Relaxed crystal structures

La17ScZn18Si18 (P-6m2), relaxed in r2SCAN:
{"group": "P-6m2", "cell": {"a": 12.596, "c": 8.772}, "sites": [["Sc", "1a", 0, 0, 0], ["La", "1c", "1/3", "2/3", 0], ["La", "1e", "2/3", "1/3", 0], ["La", "6l", 0.3352, 0.001, 0], ["La", "1b", 0, 0, 0.5], ["La", "1d", "1/3", "2/3", 0.5], ["La", "1f", "2/3", "1/3", 0.5], ["La", "6m", 0.3283, -0.0023, 0.5], ["Zn", "6n", 0.109, 0.891, 0.2304], ["Zn", "6n", 0.4446, 0.5554, 0.2563], ["Zn", "6n", 0.7782, 0.2218, 0.2547], ["Si", "6n", 0.2216, 0.7784, 0.2481], ["Si", "6n", 0.5556, 0.4444, 0.25], ["Si", "6n", 0.8897, 0.1103, 0.2469]]}

La17ScZn18Si18 (P-62m), relaxed in r2SCAN:
{"group": "P-62m", "cell": {"a": 7.273, "c": 26.318}, "sites": [["Sc", "1a", 0, 0, 0], ["La", "2c", "1/3", "2/3", 0], ["La", "2e", 0, 0, 0.1636], ["La", "4h", "1/3", "2/3", 0.1632], ["La", "2e", 0, 0, 0.3316], ["La", "4h", "1/3", "2/3", 0.3317], ["La", "1b", 0, 0, 0.5], ["La", "2d", "1/3", "2/3", 0.5], ["Zn", "6i", 0.3274, 0, 0.0758], ["Si", "6i", 0.6668, 0, 0.0813], ["Zn", "6i", 0.3335, 0, 0.2489], ["Si", "6i", 0.6667, 0, 0.2471], ["Zn", "6i", 0.3333, 0, 0.415], ["Si", "6i", 0.6667, 0, 0.4163]]}

La17ScZn18Si18 (P-62m), relaxed in PBEsol:
{"group": "P-62m", "cell": {"a": 7.225, "c": 25.689}, "sites": [["Sc", "1a", 0, 0, 0], ["La", "2c", "1/3", "2/3", 0], ["La", "2e", 0, 0, 0.1634], ["La", "4h", "1/3", "2/3", 0.1631], ["La", "2e", 0, 0, 0.3316], ["La", "4h", "1/3", "2/3", 0.3317], ["La", "1b", 0, 0, 0.5], ["La", "2d", "1/3", "2/3", 0.5], ["Zn", "6i", 0.3274, 0, 0.0756], ["Si", "6i", 0.6665, 0, 0.0814], ["Zn", "6i", 0.3334, 0, 0.2488], ["Si", "6i", 0.6666, 0, 0.2471], ["Zn", "6i", 0.3333, 0, 0.4152], ["Si", "6i", 0.6667, 0, 0.4162]]}

La17ScRuZn17Si18 (Cm), relaxed in r2SCAN:
{"group": "Cm", "cell": {"a": 21.853, "b": 12.619, "c": 8.754, "beta": 89.9}, "sites": [["Sc", "2a", 0.0094, 0, 0.0312], ["La", "2a", 0.3342, 0, 0.0006], ["La", "2a", 0.6669, 0, -0.0001], ["La", "4b", 0.1643, 0.1607, 0.0097], ["La", "4b", 0.8328, 0.1658, -0.0002], ["La", "4b", -0.0001, 0.3358, -0.0005], ["La", "2a", 0.0037, 0, 0.4901], ["La", "2a", 0.3332, 0, 0.5001], ["La", "2a", 0.6665, 0, 0.5004], ["La", "4b", 0.1649, 0.1615, 0.4943], ["La", "4b", 0.8348, 0.1667, 0.5009], ["La", "4b", 0.9995, 0.3312, 0.4995], ["Ru", "2a", 0.1082, 0, 0.2295], ["Zn", "4b", 0.945, 0.166, 0.2338], ["Zn", "2a", 0.4445, 0, 0.2517], ["Zn", "4b", 0.7784, 0.334, 0.2489], ["Zn", "2a", 0.7784, 0, 0.2498], ["Zn", "4b", 0.6104, 0.1661, 0.2484], ["Si", "2a", 0.2211, 0, 0.2551], ["Si", "4b", 0.8891, 0.3324, 0.2494], ["Si", "2a", 0.5555, 0, 0.2526], ["Si", "4b", 0.7223, 0.167, 0.2517], ["Si", "2a", 0.8904, 0, 0.25], ["Si", "4b", 0.055, 0.1661, 0.25], ["Zn", "2a", 0.109, 0, 0.7605], ["Zn", "4b", 0.9458, 0.1619, 0.7657], ["Zn", "2a", 0.4444, 0, 0.7489], ["Zn", "4b", 0.7772, 0.3333, 0.7519], ["Zn", "2a", 0.7777, 0, 0.7484], ["Zn", "4b", 0.6113, 0.1681, 0.7508], ["Si", "2a", 0.2216, 0, 0.749], ["Si", "4b", 0.8891, 0.3317, 0.7514], ["Si", "2a", 0.556, 0, 0.7492], ["Si", "4b", 0.722, 0.1674, 0.7502], ["Si", "2a", 0.8889, 0, 0.745], ["Si", "4b", 0.0553, 0.1655, 0.7507]]}

La16ThScZn18Si18 (P-6), relaxed in r2SCAN:
{"group": "P-6", "cell": {"a": 7.269, "c": 26.242}, "sites": [["Sc", "1a", 0, 0, 0], ["Th", "1c", "1/3", "2/3", 0], ["La", "1e", "2/3", "1/3", 0], ["La", "2g", 0, 0, 0.1626], ["La", "2h", "1/3", "2/3", 0.1621], ["La", "2i", "2/3", "1/3", 0.1622], ["La", "2g", 0, 0, 0.331], ["La", "2h", "1/3", "2/3", 0.3311], ["La", "2i", "2/3", "1/3", 0.3311], ["La", "1b", 0, 0, 0.5], ["La", "1d", "1/3", "2/3", 0.5], ["La", "1f", "2/3", "1/3", 0.5], ["Zn", "6l", 0.3267, 0.0013, 0.0737], ["Si", "6l", 0.664, -0.0026, 0.0799], ["Zn", "6l", 0.3334, 0, 0.2483], ["Si", "6l", 0.6667, 0, 0.2463], ["Zn", "6l", 0.3333, 0, 0.4148], ["Si", "6l", 0.6666, 0, 0.416]]}

La11ScZn12Si12 (R32), relaxed in r2SCAN:
{"group": "R32", "cell": {"a": 14.525, "c": 13.098}, "sites": [["Sc", "3a", 0, 0, 0], ["La", "6c", 0, 0, 0.3301], ["La", "9d", 0.4985, 0, 0], ["La", "18f", 0.1681, 0.3363, -0.0014], ["Zn", "18f", 0.1639, -0.0002, 0.153], ["Zn", "9e", 0.1666, 0, 0.5], ["Zn", "9e", 0.6665, 0, 0.5], ["Si", "18f", 0.8339, -0.0003, 0.1645], ["Si", "9e", 0.8333, 0, 0.5], ["Si", "9e", 0.3343, 0, 0.5]]}

La11LuZn11GeSi12 (P-6m2), relaxed in r2SCAN:
{"group": "P-6m2", "cell": {"a": 8.372, "c": 13.17}, "sites": [["Lu", "1a", 0, 0, 0], ["La", "3j", 0.4992, 0.5008, 0], ["La", "2g", 0, 0, 0.33], ["La", "6n", 0.5016, 0.4984, 0.3311], ["Zn", "6n", 0.1654, 0.8346, 0.1595], ["Zn", "2i", "2/3", "1/3", 0.1592], ["Si", "6n", 0.8344, 0.1656, 0.1642], ["Si", "2h", "1/3", "2/3", 0.1654], ["Zn", "3k", 0.1689, 0.8311, 0.5], ["Ge", "1f", "2/3", "1/3", 0.5], ["Si", "3k", 0.8375, 0.1625, 0.5], ["Si", "1d", "1/3", "2/3", 0.5]]}

La17ScZn17GeSi18 (Pmm2), relaxed in r2SCAN:
{"group": "Pmm2", "cell": {"a": 12.576, "b": 13.188, "c": 7.259}, "sites": [["Sc", "1a", 0, 0, -0.004], ["La", "2e", 0.3331, 0, 0.001], ["La", "2e", 0.1679, 0, 0.5003], ["La", "1c", 0.5, 0, 0.4992], ["La", "2g", 0, 0.3304, 0.0037], ["La", "4i", 0.3323, 0.3312, -0.0011], ["La", "4i", 0.1632, 0.3306, 0.4984], ["La", "2h", 0.5, 0.3327, 0.5006], ["Zn", "2g", 0, 0.1524, 0.3282], ["Zn", "4i", 0.1638, 0.1579, 0.8354], ["Zn", "4i", 0.3326, 0.1675, 0.3336], ["Zn", "2h", 0.5, 0.1648, 0.8331], ["Si", "2g", 0, 0.1622, 0.6671], ["Si", "4i", 0.1654, 0.1642, 0.1652], ["Si", "4i", 0.3323, 0.1657, 0.6677], ["Si", "2h", 0.5, 0.1663, 0.1672], ["Ge", "1b", 0, 0.5, 0.3328], ["Zn", "2f", 0.3332, 0.5, 0.3358], ["Zn", "2f", 0.1669, 0.5, 0.8304], ["Zn", "1d", 0.5, 0.5, 0.8339], ["Si", "1b", 0, 0.5, 0.673], ["Si", "2f", 0.1695, 0.5, 0.1621], ["Si", "2f", 0.333, 0.5, 0.6677], ["Si", "1d", 0.5, 0.5, 0.1665]]}

La17ScZn17GeSi18 (Pmm2), relaxed in LDA:
{"group": "Pmm2", "cell": {"a": 12.378, "b": 12.785, "c": 7.142}, "sites": [["Sc", "1a", 0, 0, -0.004], ["La", "2e", 0.3338, 0, 0.0012], ["La", "2e", 0.1685, 0, 0.4997], ["La", "1c", 0.5, 0, 0.5001], ["La", "2g", 0, 0.3302, 0.0036], ["La", "4i", 0.3321, 0.3313, -0.0012], ["La", "4i", 0.1628, 0.3305, 0.4981], ["La", "2h", 0.5, 0.3329, 0.5006], ["Zn", "2g", 0, 0.1519, 0.3282], ["Zn", "4i", 0.1638, 0.1572, 0.8352], ["Zn", "4i", 0.3326, 0.1668, 0.3337], ["Zn", "2h", 0.5, 0.1649, 0.8332], ["Si", "2g", 0, 0.1612, 0.6672], ["Si", "4i", 0.1653, 0.1638, 0.1649], ["Si", "4i", 0.3323, 0.1661, 0.6677], ["Si", "2h", 0.5, 0.1666, 0.1673], ["Ge", "1b", 0, 0.5, 0.3327], ["Zn", "2f", 0.3333, 0.5, 0.3354], ["Zn", "2f", 0.1669, 0.5, 0.8305], ["Zn", "1d", 0.5, 0.5, 0.8338], ["Si", "1b", 0, 0.5, 0.6735], ["Si", "2f", 0.1698, 0.5, 0.162], ["Si", "2f", 0.333, 0.5, 0.6672], ["Si", "1d", 0.5, 0.5, 0.166]]}

La17PaZn18Si18 (P-62m), relaxed in r2SCAN:
{"group": "P-62m", "cell": {"a": 7.28, "c": 26.345}, "sites": [["Pa", "1a", 0, 0, 0], ["La", "2c", "1/3", "2/3", 0], ["La", "2e", 0, 0, 0.1645], ["La", "4h", "1/3", "2/3", 0.1645], ["La", "2e", 0, 0, 0.3321], ["La", "4h", "1/3", "2/3", 0.3321], ["La", "1b", 0, 0, 0.5], ["La", "2d", "1/3", "2/3", 0.5], ["Zn", "6i", 0.3341, 0, 0.0782], ["Si", "6i", 0.6723, 0, 0.0803], ["Zn", "6i", 0.3333, 0, 0.2492], ["Si", "6i", 0.6666, 0, 0.2477], ["Zn", "6i", 0.3333, 0, 0.4151], ["Si", "6i", 0.6667, 0, 0.4164]]}

La17ZrZn17AlSi18 (Pmm2), relaxed in r2SCAN:
{"group": "Pmm2", "cell": {"a": 12.589, "b": 13.151, "c": 7.269}, "sites": [["Zr", "1a", 0, 0, -0.0024], ["La", "2e", 0.3335, 0, 0.0005], ["La", "2e", 0.167, 0, 0.5004], ["La", "1c", 0.5, 0, 0.5005], ["La", "2g", 0, 0.3285, 0.002], ["La", "4i", 0.3323, 0.3316, -0.0015], ["La", "4i", 0.1648, 0.3294, 0.5014], ["La", "2h", 0.5, 0.3326, 0.4995], ["Zn", "2g", 0, 0.1532, 0.3301], ["Zn", "4i", 0.164, 0.1544, 0.8367], ["Zn", "4i", 0.3323, 0.1661, 0.3326], ["Zn", "2h", 0.5, 0.1666, 0.833], ["Si", "2g", 0, 0.1589, 0.6721], ["Si", "4i", 0.1639, 0.1611, 0.1646], ["Si", "4i", 0.3325, 0.1657, 0.6673], ["Si", "2h", 0.5, 0.1662, 0.167], ["Al", "1b", 0, 0.5, 0.3338], ["Zn", "2f", 0.333, 0.5, 0.3344], ["Zn", "2f", 0.1664, 0.5, 0.8324], ["Zn", "1d", 0.5, 0.5, 0.8333], ["Si", "1b", 0, 0.5, 0.6718], ["Si", "2f", 0.1683, 0.5, 0.1643], ["Si", "2f", 0.3326, 0.5, 0.667], ["Si", "1d", 0.5, 0.5, 0.1662]]}

La17ScZn17GeSi18 (Pm), relaxed in r2SCAN:
{"group": "Pm", "cell": {"a": 13.184, "b": 12.566, "c": 7.264, "beta": 90.03}, "sites": [["Sc", "1a", 0.0002, 0, 0.0126], ["La", "2c", -0.0009, 0.3342, -0.0001], ["La", "2c", -0.0001, 0.1636, 0.4963], ["La", "1b", -0.0005, 0.5, 0.5028], ["La", "1a", 0.3314, 0, 0.0043], ["La", "1a", 0.6687, 0, -0.0026], ["La", "2c", 0.333, 0.3316, 0.9994], ["La", "2c", 0.6678, 0.3308, 0.9992], ["La", "2c", 0.3303, 0.1627, 0.4981], ["La", "2c", 0.6694, 0.1658, 0.5029], ["La", "1b", 0.333, 0.5, 0.4999], ["La", "1b", 0.6672, 0.5, 0.498], ["Si", "1a", 0.1611, 0, 0.3297], ["Zn", "1a", 0.8359, 0, 0.3301], ["Zn", "2c", 0.1564, 0.1633, 0.8337], ["Zn", "2c", 0.8448, 0.1633, 0.8358], ["Zn", "2c", 0.1655, 0.3323, 0.3353], ["Zn", "2c", 0.8346, 0.3322, 0.3337], ["Zn", "1b", 0.1688, 0.5, 0.8336], ["Zn", "1b", 0.8294, 0.5, 0.8334], ["Si", "1a", 0.1644, 0, 0.6647], ["Si", "1a", 0.8355, 0, 0.6674], ["Si", "2c", 0.1623, 0.1645, 0.1644], ["Si", "2c", 0.8374, 0.1647, 0.1653], ["Si", "2c", 0.1656, 0.3321, 0.669], ["Si", "2c", 0.8343, 0.332, 0.6678], ["Si", "1b", 0.1663, 0.5, 0.1671], ["Si", "1b", 0.8336, 0.5, 0.1675], ["Zn", "1a", 0.5041, 0, 0.3335], ["Zn", "2c", 0.4996, 0.3296, 0.3363], ["Zn", "2c", 0.4978, 0.1657, 0.8328], ["Zn", "1b", 0.502, 0.5, 0.8285], ["Si", "1a", 0.5005, 0, 0.6666], ["Si", "2c", 0.5002, 0.1654, 0.1658], ["Si", "2c", 0.5001, 0.3319, 0.6673], ["Ge", "1b", 0.4998, 0.5, 0.1671]]}
